Relaxed surfaces of SiCdIn2P4 (I-42m)

Miller indices refer to the conventional cell with roughly a = 5.7 Å, c = 11.3 Å. A slab's termination, or an adsorbate's site, needn't be the most stable one. Unless it was free, the lattice is the bulk crystal's, which may come from another functional.

A (110) slab (3 Cd, 6 In, 12 P and 3 Si atoms), relaxed in r2SCAN+rVV10 with the first 8 atoms held:
24
Lattice="6.8943 0 0 -2.041 6.5853 0 0 0 24.7986" pbc="T T F"
Si 0 0 11.28
P 0.066 2.253 11.28
Cd 2.427 3.293 11.28
P 2.721 5.856 11.28
P -1.008 5.824 13.133
In 3.447 0 13.325
In -1.02 3.293 13.325
P 3.46 2.531 13.518
P 0.194 2.688 6.976
P 2.343 5.605 6.976
Cd 6.596 0.22 7.562
Si 2.087 3.543 7.655
P 3.481 2.516 9.019
In -0.988 3.289 9.173
In 1.419 6.555 9.173
P -0.982 5.805 9.467
P 0.301 2.525 15.371
Si 2.436 3.285 15.404
P 2.531 5.55 15.371
Cd -1.969 6.532 15.479
In 3.061 0.116 17.022
In 5.648 3.627 17.022
P 3.328 2.628 17.351
P -1.137 5.919 17.899

A (102) slab (6 Cd, 12 In, 24 P and 6 Si atoms), relaxed in r2SCAN+rVV10:
48
Lattice="5.7845 0 0 0 16.0327 0 0 0 24.7307" pbc="T T F"
P 1.306 4.149 6.923
P 1.548 8.333 7.081
P 1.579 11.882 7.216
P 1.12 16.016 7.327
Cd 2.565 2.083 7.691
In 2.56 6.106 7.756
Si 2.58 10.048 7.892
In 2.62 14.106 7.877
In 0.168 3.978 9.181
Si 0.098 0.017 9.295
P 4.553 1.841 9.317
Cd 0.087 7.994 9.258
P 4.291 10.026 9.261
In 0.05 12.039 9.291
P 4.563 14.204 9.428
P 4.332 5.958 9.56
P 1.381 16 11.175
P 1.66 4.093 11.298
P 1.692 7.754 11.311
In 3.013 1.929 11.36
Si 3 5.906 11.386
In 2.98 9.935 11.474
P 1.372 11.898 11.482
Cd 2.951 13.951 11.457
P 4.265 5.89 13.248
Cd 0.059 3.837 13.274
In 0.088 7.853 13.257
Si 0.108 11.882 13.345
P 4.584 10.034 13.419
P 4.553 13.695 13.432
In 0.121 15.859 13.371
P 4.273 1.788 13.556
P 1.44 11.83 15.171
P 1.67 3.584 15.303
Si 2.99 1.738 15.436
In 2.942 5.749 15.439
P 1.661 15.947 15.414
P 1.399 7.762 15.47
Cd 2.979 9.794 15.473
In 3.06 13.81 15.55
Si 5.472 7.74 16.839
In 5.512 3.682 16.854
In 5.453 11.682 16.975
Cd 5.457 15.705 17.04
P 4.012 1.772 17.404
P 4.471 5.906 17.515
P 4.441 9.455 17.65
P 4.198 13.639 17.808

A (101) slab (6 Cd, 12 In, 24 P and 6 Si atoms), relaxed in r2SCAN+rVV10:
48
Lattice="5.7845 0 0 0 12.5167 0 0 0 29.7692" pbc="T T F"
P 1.051 9.422 7.738
P 3.93 2.91 7.826
Cd 5.763 4.471 8.055
In 2.674 7.992 8.795
In 5.463 1.137 8.892
P 4.366 11.441 8.949
P 1.832 5.491 9.238
Si 0.084 9.89 9.641
Si 2.967 3.584 9.757
P 1.634 1.835 10.326
P 4.564 8.147 10.388
In 2.944 12.207 10.92
In 0.056 6.067 11.075
P 4.285 4.094 11.52
P 1.324 10.365 11.488
Cd 0.062 2.206 12.361
Cd 2.94 8.539 12.361
P 4.218 0.351 13.063
P 1.366 6.655 13.168
In 2.956 4.723 13.601
In 0.04 10.967 13.577
P 1.649 2.663 14.312
P 4.523 8.921 14.35
Si 2.943 0.895 14.841
Si 0.051 7.187 14.929
P 1.631 11.677 15.419
P 4.541 5.419 15.458
In 0.064 3.359 16.168
In 2.932 9.632 16.192
P 4.258 1.427 16.601
P 1.325 7.731 16.707
Cd 2.954 5.876 17.409
Cd 0.048 12.059 17.408
P 1.393 3.987 18.25
P 4.216 10.233 18.281
In 2.948 2.014 18.694
In 0.052 8.391 18.85
P 4.526 6.247 19.443
P 1.671 12.451 19.381
Si 0.075 4.498 20.012
Si 2.976 10.709 20.128
P 4.724 2.59 20.532
P 1.474 9.158 20.821
In 2.571 6.945 20.877
In 5.566 0.09 20.974
Cd 2.871 3.611 21.714
P 1.038 5.172 21.943
P 3.943 11.176 22.031

A (103) slab (8 Cd, 16 In, 32 P and 8 Si atoms), relaxed in r2SCAN+rVV10 with the first 22 atoms held:
64
Lattice="10.6983 0 0 3.1277 11.1382 0 0 0 26.8475" pbc="T T F"
P 1.358 1.263 11.637
P 2.921 6.832 11.637
Cd 4.443 4.761 11.865
Cd 6.007 10.33 11.865
P 5.256 0.168 12.094
P 6.82 5.737 12.094
In 8.228 3.698 12.645
In 9.792 9.267 12.645
P 10.64 4.381 13.048
P 12.203 9.95 13.048
Si 1.315 2.635 13.424
Si 2.879 8.204 13.424
P 3.397 3.41 13.799
P 4.961 8.98 13.799
In 5.101 1.572 14.203
In 6.664 7.141 14.203
P 7.364 2.58 14.754
P 8.928 8.149 14.754
Cd 8.886 0.509 14.982
Cd 10.45 6.078 14.982
P 0.565 1.485 15.211
P 2.129 7.054 15.211
P 1.986 0.965 7.511
P 3.017 5.915 7.826
Si 10.585 0.847 8.093
P 5.997 0.258 8.286
P 7.703 5.587 8.305
In 5.27 4.88 8.474
In 6.796 10.461 8.46
Cd 9.072 3.345 8.665
P 11.982 4.795 8.739
P 13.009 10.021 8.908
Cd 10.482 9.457 9.093
In 3.671 7.853 9.427
In 2.188 2.573 9.549
P 6.121 8.526 9.892
P 4.627 3.017 10.014
Si 7.597 6.788 10.22
Si 5.999 1.281 10.275
P 8.068 2.069 10.707
P 9.665 7.628 10.65
In 11.411 5.765 11.026
In 9.781 0.248 11.127
In 5.154 10.585 15.721
In 3.452 4.995 15.793
P 4.444 0.113 16.192
P 5.877 5.71 16.194
Si 7.168 3.895 16.606
Si 8.962 9.494 16.592
P 9.275 4.672 16.864
P 11.097 10.197 16.924
In 11.142 3.031 17.28
In 12.792 8.298 17.429
Cd 6.249 7.676 17.777
P 4.351 9.466 17.944
P 2.445 4.379 18.037
Cd 4.049 1.84 18.163
In 8.12 1.081 18.394
In 9.932 6.565 18.37
P 6.431 2.955 18.517
P 8.439 8.589 18.578
Si 1.51 0.403 18.735
P 12.369 6.255 19.02
P 10.456 1.571 19.316
